Relaxed crystal structures

AgBiTe2 (R-3m), relaxed in HSE06:
{"group": "R-3m", "cell": {"a": 4.403, "c": 21.061}, "sites": [["Ag", "3a", 0, 0, 0], ["Bi", "3b", 0, 0, 0.5], ["Te", "6c", 0, 0, 0.2543]]}

AgBiSe2 (R-3m), relaxed in HSE06:
{"group": "R-3m", "cell": {"a": 4.17, "c": 19.854}, "sites": [["Ag", "3a", 0, 0, 0], ["Bi", "3b", 0, 0, 0.5], ["Se", "6c", 0, 0, 0.2524]]}

KBiS2 (R-3m), relaxed in HSE06:
{"group": "R-3m", "cell": {"a": 4.118, "c": 22.207}, "sites": [["K", "3a", 0, 0, 0], ["Bi", "3b", 0, 0, 0.5], ["S", "6c", 0, 0, 0.2369]]}

LiBiTe2 (R-3m), relaxed in HSE06:
{"group": "R-3m", "cell": {"a": 4.373, "c": 21.25}, "sites": [["Li", "3a", 0, 0, 0], ["Bi", "3b", 0, 0, 0.5], ["Te", "6c", 0, 0, 0.2539]]}

BiCuSe2 (R-3m), relaxed in HSE06:
{"group": "R-3m", "cell": {"a": 4.06, "c": 18.996}, "sites": [["Cu", "3a", 0, 0, 0], ["Bi", "3b", 0, 0, 0.5], ["Se", "6c", 0, 0, 0.26]]}

BiInTe2 (R-3m), relaxed in HSE06:
{"group": "R-3m", "cell": {"a": 4.534, "c": 22.742}, "sites": [["In", "3a", 0, 0, 0], ["Bi", "3b", 0, 0, 0.5], ["Te", "6c", 0, 0, 0.2447]]}

Ca2AuBi (Fm-3m), relaxed in PBE:
{"group": "Fm-3m", "cell": {"a": 7.62}, "sites": [["Ca", "8c", 0.25, 0.25, 0.25], ["Au", "4a", 0, 0, 0], ["Bi", "4b", 0.5, 0.5, 0.5]]}

BiCuTe2 (R-3m), relaxed in HSE06:
{"group": "R-3m", "cell": {"a": 4.275, "c": 20.495}, "sites": [["Cu", "3a", 0, 0, 0], ["Bi", "3b", 0, 0, 0.5], ["Te", "6c", 0, 0, 0.2608]]}

AgBiS2 (R-3m), relaxed in HSE06:
{"group": "R-3m", "cell": {"a": 4.023, "c": 19.148}, "sites": [["Ag", "3a", 0, 0, 0], ["Bi", "3b", 0, 0, 0.5], ["S", "6c", 0, 0, 0.2506]]}

BiCuS2 (R-3m), relaxed in HSE06:
{"group": "R-3m", "cell": {"a": 3.918, "c": 18.106}, "sites": [["Cu", "3a", 0, 0, 0], ["Bi", "3b", 0, 0, 0.5], ["S", "6c", 0, 0, 0.2592]]}
